Relaxed structures from a DFT study of the etch step (*N)(*O)2Si(NH2) + HF(g) + H2O(g) → (*N)(*O)2SiF + H2O(g) + NH3(g) (HF replacing NH2, with H2O as the proton's relay) on amorphous Si2N2O with 1.7 NH2, 3.4 OH and 3.4 NH per nm²

They can include metastable forms, forms that only their symmetry keeps from distorting, and reference structures, such as a clean host or a free molecule. Many lattices were held, and may come from another functional. Learned potentials proposed many of the starting structures, and made any amorphous part.

A slab (1 F, 27 H, 38 N, 19 O and 35 Si atoms), relaxed in r2SCAN+rVV10 with the first 43 atoms held:
120
Lattice="10.922 0 0 0.0679 10.7905 0 0 0 27.5" pbc="T T F"
H 0.708 9.594 6
H 10.115 7.177 6.79
N 0.896 10.101 6.853
H 7.609 5.787 6.981
H 4.85 7.588 7.139
H 3.106 3.447 7.18
H 0.412 4.178 7.151
H 6.426 8.573 7.28
H 3.903 5.499 7.486
H 7.761 3.693 7.649
O 9.733 1.228 7.785
H 4.053 0.94 7.923
N 7.094 8.241 7.956
Si 10.594 10.637 7.956
N 2.712 3.195 8.079
Si 4.576 6.609 8.206
Si 7.427 6.565 8.23
Si 10.137 7.73 8.165
N 9.49 9.339 8.226
N 7.232 0.273 8.261
Si 1.631 9.395 8.302
H 3.095 9.39 8.338
N 7.762 3.069 8.437
Si 1.142 3.917 8.402
H 6.286 0.528 8.525
Si 8.35 1.501 8.583
N 0.922 7.84 8.628
Si 3.59 1.934 8.909
Si 7.85 9.495 8.861
N 6.018 6.035 9.082
N 8.939 6.819 9.06
N 0.775 10.541 9.269
N 3.588 7.161 9.469
O 0.424 2.97 9.571
N 1.164 5.246 9.554
Si 1.85 6.815 9.665
O 4.874 2.335 9.835
O 2.588 1.441 10.069
Si 8.107 3.356 10.133
N 8.503 1.684 10.305
N 9.365 4.446 10.44
Si 9.002 6.091 10.548
Si 0.161 4.258 10.594
Si 1.461 0.437 10.608
N 7.655 9.657 10.615
Si 6.16 5.463 10.726
N 6.688 3.827 10.954
Si 3.829 7.17 11.19
Si 7.767 0.537 11.256
Si 5.568 2.564 11.29
O 10.332 6.61 11.294
N 2.097 7.25 11.348
O 2.449 10.023 11.264
N 7.521 6.309 11.38
O 4.794 5.886 11.496
N 0.452 1.044 11.893
N 6.261 1.102 11.959
Si 1.795 8.775 12.063
N 0.127 9.109 12.077
O 4.382 8.364 12.152
O 4.608 3.359 12.305
N 0.416 4.025 12.324
Si 7.957 9.217 12.33
N 8.802 10.732 12.538
Si 10.412 7.643 12.554
Si 10.471 10.622 12.685
Si 0.859 2.429 12.868
Si 7.986 6.414 13.021
N 8.814 7.913 12.977
Si 5.894 0.186 13.442
N 2.468 2.255 13.367
N 6.624 9.341 13.423
Si 3.737 3.368 13.642
Si 10.722 5.066 13.716
N 0.339 6.737 13.71
N 2.289 8.671 13.718
Si 3.958 8.982 13.66
N 4.282 10.685 13.745
N 8.945 5.147 13.773
O 3.204 4.824 14.107
O 10.902 2.167 14.246
N 6.826 6.469 14.246
O 10.732 10.482 14.314
Si 3.254 1.143 14.443
O 6.584 0.984 14.684
Si 6.41 8.1 14.682
Si 1.358 7.665 14.777
N 4.421 2.405 14.916
O 6.557 3.873 15.007
Si 7.643 5.091 14.991
N 4.75 8.238 14.965
Si 0.314 0.91 15.232
N 0.6 4.576 15.16
Si 2.25 5.007 15.449
H 4.226 7.483 15.408
N 2.002 0.668 15.536
Si 6.164 2.331 15.51
H 0.348 3.671 15.529
H 10.797 9.12 15.498
N 2.338 6.675 15.785
O 0.49 8.485 15.897
O 7.307 8.435 16.033
H 2.232 10.634 16.11
H 3.434 3.41 16.263
F 7.663 2.278 16.392
H 7.725 7.641 16.412
H 9.5 1.442 16.467
N 8.259 5.446 16.548
O 10.393 1.083 16.606
H 9.261 5.609 16.583
O 2.847 4.092 16.659
H 2.173 6.903 16.76
N 5.503 1.854 17.235
H 7.112 9.735 17.173
H 4.495 1.73 17.279
H 7.998 4.839 17.312
H 6.004 0.953 17.487
H 7.907 0.083 17.724
O 7.105 10.47 17.83
H 5.77 2.528 17.948

A slab (1 F, 27 H, 38 N, 19 O and 35 Si atoms), relaxed in r2SCAN+rVV10 with the first 43 atoms held:
120
Lattice="10.922 0 0 0.0679 10.7905 0 0 0 27.5" pbc="T T F"
H 0.708 9.594 6
H 10.115 7.177 6.79
N 0.896 10.101 6.853
H 7.609 5.787 6.981
H 4.85 7.588 7.139
H 3.106 3.447 7.18
H 0.412 4.178 7.151
H 6.426 8.573 7.28
H 3.903 5.499 7.486
H 7.761 3.693 7.649
O 9.733 1.228 7.785
H 4.053 0.94 7.923
N 7.094 8.241 7.956
Si 10.594 10.637 7.956
N 2.712 3.195 8.079
Si 4.576 6.609 8.206
Si 7.427 6.565 8.23
Si 10.137 7.73 8.165
N 9.49 9.339 8.226
N 7.232 0.273 8.261
Si 1.631 9.395 8.302
H 3.095 9.39 8.338
N 7.762 3.069 8.437
Si 1.142 3.917 8.402
H 6.286 0.528 8.525
Si 8.35 1.501 8.583
N 0.922 7.84 8.628
Si 3.59 1.934 8.909
Si 7.85 9.495 8.861
N 6.018 6.035 9.082
N 8.939 6.819 9.06
N 0.775 10.541 9.269
N 3.588 7.161 9.469
O 0.424 2.97 9.571
N 1.164 5.246 9.554
Si 1.85 6.815 9.665
O 4.874 2.335 9.835
O 2.588 1.441 10.069
Si 8.107 3.356 10.133
N 8.503 1.684 10.305
N 9.365 4.446 10.44
Si 9.002 6.091 10.548
Si 0.161 4.258 10.594
Si 1.461 0.437 10.608
N 7.655 9.657 10.615
Si 6.16 5.462 10.726
N 6.688 3.827 10.954
Si 3.829 7.17 11.19
Si 7.767 0.537 11.256
Si 5.567 2.564 11.29
O 10.333 6.61 11.293
N 2.097 7.25 11.348
O 2.45 10.023 11.263
N 7.521 6.309 11.379
O 4.794 5.885 11.497
N 0.453 1.044 11.893
N 6.261 1.101 11.959
Si 1.796 8.775 12.063
N 0.128 9.11 12.076
O 4.381 8.363 12.153
O 4.609 3.358 12.308
N 0.417 4.024 12.324
Si 7.958 9.217 12.329
N 8.803 10.732 12.537
Si 10.414 7.643 12.553
Si 10.472 10.622 12.685
Si 0.86 2.428 12.868
Si 7.987 6.415 13.021
N 8.816 7.914 12.975
Si 5.894 0.184 13.441
N 2.469 2.255 13.37
N 6.625 9.34 13.421
Si 3.739 3.366 13.645
Si 10.723 5.066 13.716
N 0.34 6.736 13.709
N 2.289 8.67 13.718
Si 3.958 8.981 13.66
N 4.282 10.684 13.745
N 8.945 5.147 13.771
O 3.207 4.822 14.112
O 10.903 2.167 14.246
N 6.829 6.471 14.247
O 10.732 10.481 14.314
Si 3.255 1.141 14.446
O 6.586 0.982 14.681
Si 6.412 8.101 14.682
Si 1.357 7.665 14.777
N 4.423 2.402 14.918
O 6.552 3.877 14.998
Si 7.643 5.09 14.988
N 4.751 8.236 14.964
Si 0.312 0.91 15.232
N 0.6 4.575 15.159
H 4.228 7.479 15.406
N 2.001 0.668 15.539
Si 6.171 2.334 15.502
H 0.345 3.672 15.53
Si 2.249 5.006 15.451
H 10.797 9.12 15.495
N 2.337 6.674 15.785
O 0.487 8.484 15.897
O 7.309 8.441 16.031
H 2.231 10.636 16.115
H 3.427 3.406 16.274
F 7.682 2.291 16.37
H 7.718 7.648 16.418
H 9.495 1.445 16.46
N 8.256 5.436 16.549
O 10.389 1.086 16.605
H 9.254 5.618 16.582
O 2.842 4.093 16.665
H 2.174 6.904 16.76
N 5.532 1.86 17.234
H 7.145 9.754 17.169
H 4.527 1.712 17.283
H 8.014 4.804 17.3
H 6.055 0.975 17.495
H 7.973 0.069 17.731
O 7.158 10.485 17.828
H 5.782 2.553 17.936

A slab (1 F, 27 H, 38 N, 19 O and 35 Si atoms), relaxed in r2SCAN+rVV10 with the first 43 atoms held:
120
Lattice="10.922 0 0 0.0679 10.7905 0 0 0 27.5" pbc="T T F"
H 0.708 9.594 6
H 10.115 7.177 6.79
N 0.896 10.101 6.853
H 7.609 5.787 6.981
H 4.85 7.588 7.139
H 3.106 3.447 7.18
H 0.412 4.178 7.151
H 6.426 8.573 7.28
H 3.903 5.499 7.486
H 7.761 3.693 7.649
O 9.733 1.228 7.785
H 4.053 0.94 7.923
N 7.094 8.241 7.956
Si 10.594 10.637 7.956
N 2.712 3.195 8.079
Si 4.576 6.609 8.206
Si 7.427 6.565 8.23
Si 10.137 7.73 8.165
N 9.49 9.339 8.226
N 7.232 0.273 8.261
Si 1.631 9.395 8.302
H 3.095 9.39 8.338
N 7.762 3.069 8.437
Si 1.142 3.917 8.402
H 6.286 0.528 8.525
Si 8.35 1.501 8.583
N 0.922 7.84 8.628
Si 3.59 1.934 8.909
Si 7.85 9.495 8.861
N 6.018 6.035 9.082
N 8.939 6.819 9.06
N 0.775 10.541 9.269
N 3.588 7.161 9.469
O 0.424 2.97 9.571
N 1.164 5.246 9.554
Si 1.85 6.815 9.665
O 4.874 2.335 9.835
O 2.588 1.441 10.069
Si 8.107 3.356 10.133
N 8.503 1.684 10.305
N 9.365 4.446 10.44
Si 9.002 6.091 10.548
Si 0.161 4.258 10.594
Si 1.454 0.442 10.61
N 7.655 9.659 10.618
Si 6.158 5.465 10.726
N 6.687 3.828 10.955
Si 3.831 7.183 11.19
Si 7.769 0.539 11.261
Si 5.565 2.567 11.29
O 10.332 6.612 11.293
N 2.1 7.26 11.347
O 2.444 10.035 11.272
N 7.521 6.309 11.378
O 4.796 5.897 11.499
N 0.424 1.041 11.882
N 6.266 1.11 11.973
O 4.389 8.379 12.148
Si 1.793 8.782 12.068
N 0.123 9.111 12.083
O 4.604 3.376 12.3
N 0.421 4.02 12.32
Si 7.961 9.216 12.332
N 8.796 10.732 12.546
Si 10.417 7.641 12.558
Si 10.467 10.621 12.699
Si 0.828 2.414 12.869
Si 7.995 6.406 13.015
N 8.814 7.909 12.98
N 2.453 2.228 13.302
N 6.637 9.34 13.439
Si 5.916 0.187 13.459
Si 3.662 3.381 13.588
Si 10.754 5.07 13.703
N 0.365 6.738 13.697
N 2.297 8.684 13.719
Si 3.966 8.993 13.659
N 8.985 5.159 13.752
N 4.305 10.695 13.758
O 3.162 4.827 14.1
O 10.89 2.155 14.255
N 6.838 6.424 14.251
O 10.734 10.484 14.322
Si 3.232 1.14 14.427
O 6.596 1.032 14.703
Si 6.424 8.068 14.676
Si 1.362 7.678 14.778
N 4.356 2.446 14.874
N 4.762 8.207 14.945
O 6.804 3.732 14.958
Si 7.727 5.072 14.978
N 0.598 4.576 15.159
Si 0.319 0.903 15.266
Si 5.984 2.386 15.351
H 4.222 7.453 15.374
N 2.004 0.74 15.527
H 0.33 3.678 15.536
Si 2.239 5.017 15.469
H 10.821 9.15 15.484
N 2.344 6.687 15.78
O 0.458 8.465 15.886
O 7.327 8.413 16.017
H 2.329 0.245 16.358
H 7.77 7.627 16.382
H 3.304 3.376 16.512
N 8.309 5.421 16.543
H 9.315 5.536 16.621
O 10.501 1.009 16.677
O 2.811 4.18 16.735
H 4.679 9.67 16.692
H 7.901 9.965 16.723
H 9.592 0.634 16.811
H 2.202 6.926 16.757
F 6.095 2.28 16.932
H 7.961 4.885 17.327
N 4.367 10.454 17.264
O 8.218 10.724 17.255
H 5.114 0.242 17.447
H 8.336 10.367 18.141
H 4.084 10.068 18.16

A slab (1 F, 27 H, 38 N, 19 O and 35 Si atoms), relaxed in r2SCAN+rVV10 with the first 43 atoms held:
120
Lattice="10.922 0 0 0.0679 10.7905 0 0 0 27.5" pbc="T T F"
H 0.708 9.594 6
H 10.115 7.177 6.79
N 0.896 10.101 6.853
H 7.609 5.787 6.981
H 4.85 7.588 7.139
H 3.106 3.447 7.18
H 0.412 4.178 7.151
H 6.426 8.573 7.28
H 3.903 5.499 7.486
H 7.761 3.693 7.649
O 9.733 1.228 7.785
H 4.053 0.94 7.923
N 7.094 8.241 7.956
Si 10.594 10.637 7.956
N 2.712 3.195 8.079
Si 4.576 6.609 8.206
Si 7.427 6.565 8.23
Si 10.137 7.73 8.165
N 9.49 9.339 8.226
N 7.232 0.273 8.261
Si 1.631 9.395 8.302
H 3.095 9.39 8.338
N 7.762 3.069 8.437
Si 1.142 3.917 8.402
H 6.286 0.528 8.525
Si 8.35 1.501 8.583
N 0.922 7.84 8.628
Si 3.59 1.934 8.909
Si 7.85 9.495 8.861
N 6.018 6.035 9.082
N 8.939 6.819 9.06
N 0.775 10.541 9.269
N 3.588 7.161 9.469
O 0.424 2.97 9.571
N 1.164 5.246 9.554
Si 1.85 6.815 9.665
O 4.874 2.335 9.835
O 2.588 1.441 10.069
Si 8.107 3.356 10.133
N 8.503 1.684 10.305
N 9.365 4.446 10.44
Si 9.002 6.091 10.548
Si 0.161 4.258 10.594
Si 1.454 0.441 10.61
N 7.656 9.653 10.614
Si 6.157 5.462 10.725
N 6.686 3.826 10.954
Si 3.831 7.177 11.189
Si 7.769 0.533 11.253
Si 5.569 2.56 11.292
O 10.332 6.612 11.294
N 2.1 7.258 11.347
O 2.445 10.033 11.271
N 7.52 6.306 11.377
O 4.791 5.886 11.496
N 0.43 1.04 11.888
N 6.264 1.097 11.955
O 4.393 8.373 12.143
Si 1.796 8.781 12.069
N 0.126 9.111 12.092
O 4.625 3.356 12.332
N 0.424 4.023 12.321
Si 7.96 9.212 12.33
N 8.795 10.729 12.539
Si 10.415 7.641 12.56
Si 10.464 10.622 12.702
Si 0.835 2.418 12.866
Si 7.992 6.402 13.014
N 8.812 7.906 12.979
N 2.457 2.232 13.315
Si 5.923 0.186 13.45
N 6.634 9.335 13.432
Si 3.675 3.376 13.612
Si 10.751 5.072 13.708
N 0.362 6.741 13.703
N 2.305 8.681 13.717
Si 3.977 8.985 13.656
N 8.983 5.155 13.755
N 4.31 10.692 13.751
O 3.17 4.825 14.11
N 6.829 6.416 14.243
O 10.907 2.169 14.255
O 10.711 10.492 14.33
Si 3.228 1.124 14.412
O 6.602 1.052 14.67
Si 6.422 8.064 14.677
Si 1.366 7.68 14.778
N 4.343 2.429 14.916
N 4.765 8.216 14.948
O 6.806 3.726 14.978
Si 7.721 5.072 14.979
N 0.597 4.582 15.164
Si 0.297 0.915 15.261
Si 5.986 2.373 15.398
H 4.223 7.487 15.412
N 1.999 0.676 15.501
H 0.328 3.687 15.548
Si 2.238 5.023 15.472
H 10.788 9.122 15.484
N 2.343 6.69 15.788
O 0.48 8.487 15.885
O 7.333 8.395 16.008
H 2.271 10.771 16.212
H 3.325 3.377 16.405
H 7.822 7.628 16.355
N 8.326 5.46 16.528
O 10.439 1.182 16.619
H 9.334 5.518 16.622
O 2.821 4.151 16.713
H 2.196 6.93 16.764
N 6.127 2.15 17.102
H 7.079 9.672 17.137
H 10.086 0.543 17.288
H 7.913 5.079 17.366
H 6.669 0.387 17.502
H 6.944 2.546 17.552
H 5.314 2.339 17.672
O 7.096 10.335 17.863
H 8.433 10.438 18.184
F 9.436 10.48 18.385

A slab (1 F, 27 H, 38 N, 19 O and 35 Si atoms), relaxed in r2SCAN+rVV10 with the first 43 atoms held:
120
Lattice="10.922 0 0 0.0679 10.7905 0 0 0 27.5" pbc="T T F"
H 0.708 9.594 6
H 10.115 7.177 6.79
N 0.896 10.101 6.853
H 7.609 5.787 6.981
H 4.85 7.588 7.139
H 3.106 3.447 7.18
H 0.412 4.178 7.151
H 6.426 8.573 7.28
H 3.903 5.499 7.486
H 7.761 3.693 7.649
O 9.733 1.228 7.785
H 4.053 0.94 7.923
N 7.094 8.241 7.956
Si 10.594 10.637 7.956
N 2.712 3.195 8.079
Si 4.576 6.609 8.206
Si 7.427 6.565 8.23
Si 10.137 7.73 8.165
N 9.49 9.339 8.226
N 7.232 0.273 8.261
Si 1.631 9.395 8.302
H 3.095 9.39 8.338
N 7.762 3.069 8.437
Si 1.142 3.917 8.402
H 6.286 0.528 8.525
Si 8.35 1.501 8.583
N 0.922 7.84 8.628
Si 3.59 1.934 8.909
Si 7.85 9.495 8.861
N 6.018 6.035 9.082
N 8.939 6.819 9.06
N 0.775 10.541 9.269
N 3.588 7.161 9.469
O 0.424 2.97 9.571
N 1.164 5.246 9.554
Si 1.85 6.815 9.665
O 4.874 2.335 9.835
O 2.588 1.441 10.069
Si 8.107 3.356 10.133
N 8.503 1.684 10.305
N 9.365 4.446 10.44
Si 9.002 6.091 10.548
Si 0.161 4.258 10.594
Si 1.453 0.442 10.611
N 7.658 9.651 10.613
Si 6.159 5.464 10.726
N 6.688 3.827 10.953
Si 7.775 0.529 11.249
Si 3.833 7.176 11.188
Si 5.573 2.562 11.284
O 10.335 6.61 11.292
N 2.102 7.258 11.347
O 2.445 10.035 11.272
N 7.521 6.303 11.384
O 4.791 5.884 11.495
N 0.428 1.039 11.893
N 6.27 1.101 11.948
O 4.399 8.371 12.139
Si 1.799 8.78 12.07
N 0.13 9.109 12.094
O 4.619 3.364 12.31
N 0.414 4.02 12.326
Si 7.963 9.208 12.33
N 8.799 10.727 12.536
Si 10.417 7.638 12.559
Si 10.465 10.617 12.706
Si 0.823 2.417 12.873
Si 7.985 6.402 13.028
N 8.815 7.902 12.975
N 2.453 2.237 13.303
Si 5.935 0.181 13.432
N 6.64 9.34 13.431
Si 3.665 3.389 13.586
Si 10.743 5.073 13.715
N 0.363 6.741 13.705
N 2.314 8.68 13.716
Si 3.989 8.982 13.653
N 4.324 10.694 13.732
N 8.976 5.154 13.771
O 3.165 4.832 14.094
O 10.913 2.157 14.278
N 6.839 6.439 14.272
O 10.712 10.488 14.333
Si 3.244 1.126 14.378
O 6.621 1.064 14.648
Si 6.444 8.095 14.719
Si 1.373 7.68 14.776
N 4.355 2.441 14.875
Si 7.741 5.117 15.035
N 4.773 8.231 14.954
O 6.793 3.772 15.087
N 0.603 4.579 15.163
Si 0.339 0.89 15.264
Si 5.993 2.386 15.339
H 4.239 7.493 15.412
N 2.04 0.65 15.471
Si 2.242 5.023 15.464
H 10.784 9.111 15.539
H 0.328 3.693 15.559
N 2.352 6.687 15.783
O 0.501 8.478 15.901
O 7.339 8.471 16.028
H 2.308 10.708 16.146
H 3.306 3.358 16.411
H 7.814 7.717 16.41
N 8.364 5.499 16.56
H 9.365 5.649 16.612
O 10.659 0.982 16.732
O 2.83 4.153 16.705
H 2.202 6.926 16.758
H 9.757 1.255 17.007
N 6.17 2.059 17.069
H 5.682 1.214 17.358
H 7.403 1.901 17.382
H 8.015 5.066 17.414
H 5.884 2.82 17.686
F 8.479 1.891 17.755
H 8.019 3.246 18.752
O 7.419 3.993 18.952
H 7.623 4.275 19.847

A slab (1 F, 27 H, 38 N, 19 O and 35 Si atoms), relaxed in r2SCAN+rVV10 with the first 43 atoms held:
120
Lattice="10.922 0 0 0.0679 10.7905 0 0 0 27.5" pbc="T T F"
H 0.708 9.594 6
H 10.115 7.177 6.79
N 0.896 10.101 6.853
H 7.609 5.787 6.981
H 4.85 7.588 7.139
H 3.106 3.447 7.18
H 0.412 4.178 7.151
H 6.426 8.573 7.28
H 3.903 5.499 7.486
H 7.761 3.693 7.649
O 9.733 1.228 7.785
H 4.053 0.94 7.923
N 7.094 8.241 7.956
Si 10.594 10.637 7.956
N 2.712 3.195 8.079
Si 4.576 6.609 8.206
Si 7.427 6.565 8.23
Si 10.137 7.73 8.165
N 9.49 9.339 8.226
N 7.232 0.273 8.261
Si 1.631 9.395 8.302
H 3.095 9.39 8.338
N 7.762 3.069 8.437
Si 1.142 3.917 8.402
H 6.286 0.528 8.525
Si 8.35 1.501 8.583
N 0.922 7.84 8.628
Si 3.59 1.934 8.909
Si 7.85 9.495 8.861
N 6.018 6.035 9.082
N 8.939 6.819 9.06
N 0.775 10.541 9.269
N 3.588 7.161 9.469
O 0.424 2.97 9.571
N 1.164 5.246 9.554
Si 1.85 6.815 9.665
O 4.874 2.335 9.835
O 2.588 1.441 10.069
Si 8.107 3.356 10.133
N 8.503 1.684 10.305
N 9.365 4.446 10.44
Si 9.002 6.091 10.548
Si 0.161 4.258 10.594
Si 1.452 0.443 10.61
N 7.655 9.657 10.617
Si 6.159 5.464 10.726
N 6.688 3.829 10.954
Si 3.832 7.182 11.188
Si 7.769 0.538 11.259
Si 5.568 2.566 11.289
O 10.332 6.614 11.293
N 2.101 7.262 11.346
O 2.442 10.037 11.276
N 7.521 6.309 11.377
O 4.795 5.895 11.498
N 0.419 1.039 11.887
N 6.271 1.112 11.972
O 4.396 8.377 12.142
Si 1.795 8.783 12.071
N 0.125 9.112 12.098
O 4.598 3.379 12.287
N 0.415 4.022 12.322
Si 7.96 9.213 12.333
N 8.794 10.73 12.545
Si 10.415 7.64 12.562
Si 10.461 10.62 12.708
Si 0.821 2.416 12.865
Si 7.992 6.404 13.015
N 8.813 7.906 12.981
N 2.448 2.232 13.285
N 6.641 9.339 13.445
Si 5.935 0.194 13.466
Si 3.657 3.39 13.572
Si 10.747 5.071 13.708
N 0.364 6.738 13.702
N 2.308 8.681 13.717
Si 3.98 8.991 13.654
N 4.319 10.695 13.741
N 8.981 5.156 13.753
O 3.148 4.834 14.079
N 6.831 6.419 14.246
O 10.904 2.159 14.266
O 10.708 10.494 14.339
Si 3.241 1.136 14.379
O 6.6 1.047 14.705
Si 6.421 8.062 14.68
Si 1.371 7.677 14.777
N 4.341 2.449 14.856
O 6.799 3.722 14.965
Si 7.716 5.063 14.977
N 4.765 8.223 14.951
N 0.594 4.58 15.163
Si 0.337 0.902 15.263
Si 5.958 2.381 15.4
H 4.219 7.494 15.411
N 2.033 0.68 15.477
H 0.327 3.685 15.55
Si 2.238 5.019 15.458
H 10.813 9.137 15.501
N 2.35 6.684 15.783
O 0.486 8.476 15.888
O 7.323 8.382 16.028
H 2.247 0.016 16.214
H 3.283 3.338 16.382
H 7.774 7.596 16.387
N 8.313 5.435 16.533
H 9.319 5.55 16.607
O 10.666 1.029 16.73
O 2.833 4.144 16.691
H 2.202 6.922 16.759
H 9.751 0.968 17.075
N 5.947 2.154 17.096
H 6.887 9.566 17.144
H 7.96 4.943 17.342
H 6.034 0.124 17.442
H 6.841 2.131 17.581
H 5.276 2.694 17.628
O 6.712 10.257 17.83
H 7.716 0.251 17.958
F 8.439 1.003 18.018

A slab (1 F, 22 H, 37 N, 18 O and 35 Si atoms), relaxed in r2SCAN+rVV10 with the first 43 atoms held:
113
Lattice="10.922 0 0 0.0679 10.7905 0 0 0 27.5" pbc="T T F"
H 0.708 9.594 6
H 10.115 7.177 6.79
N 0.896 10.101 6.853
H 7.609 5.787 6.981
H 4.85 7.588 7.139
H 3.106 3.447 7.18
H 0.412 4.178 7.151
H 6.426 8.573 7.28
H 3.903 5.499 7.486
H 7.761 3.693 7.649
O 9.733 1.228 7.785
H 4.053 0.94 7.923
N 7.094 8.241 7.956
Si 10.594 10.637 7.956
N 2.712 3.195 8.079
Si 4.576 6.609 8.206
Si 7.427 6.565 8.23
Si 10.137 7.73 8.165
N 9.49 9.339 8.226
N 7.232 0.273 8.261
Si 1.631 9.395 8.302
H 3.095 9.39 8.338
N 7.762 3.069 8.437
Si 1.142 3.917 8.402
H 6.286 0.528 8.525
Si 8.35 1.501 8.583
N 0.922 7.84 8.628
Si 3.59 1.934 8.909
Si 7.85 9.495 8.861
N 6.018 6.035 9.082
N 8.939 6.819 9.06
N 0.775 10.541 9.269
N 3.588 7.161 9.469
O 0.424 2.97 9.571
N 1.164 5.246 9.554
Si 1.85 6.815 9.665
O 4.874 2.335 9.835
O 2.588 1.441 10.069
Si 8.107 3.356 10.133
N 8.503 1.684 10.305
N 9.365 4.446 10.44
Si 9.002 6.091 10.548
Si 0.161 4.258 10.594
Si 1.457 0.44 10.607
N 7.651 9.656 10.613
Si 6.161 5.464 10.728
N 6.686 3.827 10.956
Si 3.834 7.178 11.189
Si 7.765 0.535 11.252
Si 5.567 2.564 11.29
O 10.338 6.604 11.289
N 2.103 7.256 11.347
O 2.451 10.036 11.271
N 7.522 6.308 11.384
O 4.794 5.888 11.498
N 0.429 1.041 11.882
N 6.264 1.104 11.962
O 4.393 8.376 12.141
Si 1.804 8.781 12.066
N 0.132 9.107 12.063
O 4.604 3.357 12.313
N 0.419 4.017 12.323
Si 7.958 9.214 12.328
Si 10.422 7.641 12.548
N 8.798 10.731 12.533
Si 10.465 10.611 12.673
Si 0.827 2.414 12.869
Si 7.995 6.415 13.025
N 8.822 7.913 12.969
N 2.447 2.226 13.325
N 6.638 9.342 13.432
Si 5.926 0.183 13.453
Si 3.665 3.376 13.602
Si 10.747 5.076 13.706
N 0.364 6.744 13.697
N 2.307 8.685 13.717
Si 3.984 8.979 13.661
N 8.984 5.16 13.753
N 4.313 10.691 13.758
O 3.168 4.822 14.107
O 10.901 2.142 14.268
N 6.856 6.443 14.274
O 10.726 10.462 14.298
Si 3.238 1.126 14.416
O 6.612 1.049 14.677
Si 6.446 8.096 14.716
Si 1.371 7.677 14.774
N 4.351 2.433 14.893
O 6.778 3.748 14.933
N 4.774 8.212 14.948
Si 7.727 5.076 14.987
Si 0.329 0.864 15.231
N 0.598 4.576 15.154
Si 5.992 2.39 15.339
H 4.243 7.473 15.406
N 2.014 0.678 15.52
H 0.327 3.682 15.536
Si 2.237 5.017 15.471
H 10.769 9.089 15.504
N 2.346 6.684 15.779
O 0.485 8.474 15.893
O 7.36 8.497 16.008
H 2.289 10.779 16.236
H 3.343 3.398 16.496
H 7.776 7.746 16.452
N 8.315 5.333 16.557
H 9.566 0.723 16.681
O 10.505 0.932 16.662
O 2.793 4.161 16.73
H 9.304 5.521 16.666
H 2.217 6.928 16.757
F 6.148 2.258 16.914
H 7.956 4.802 17.337
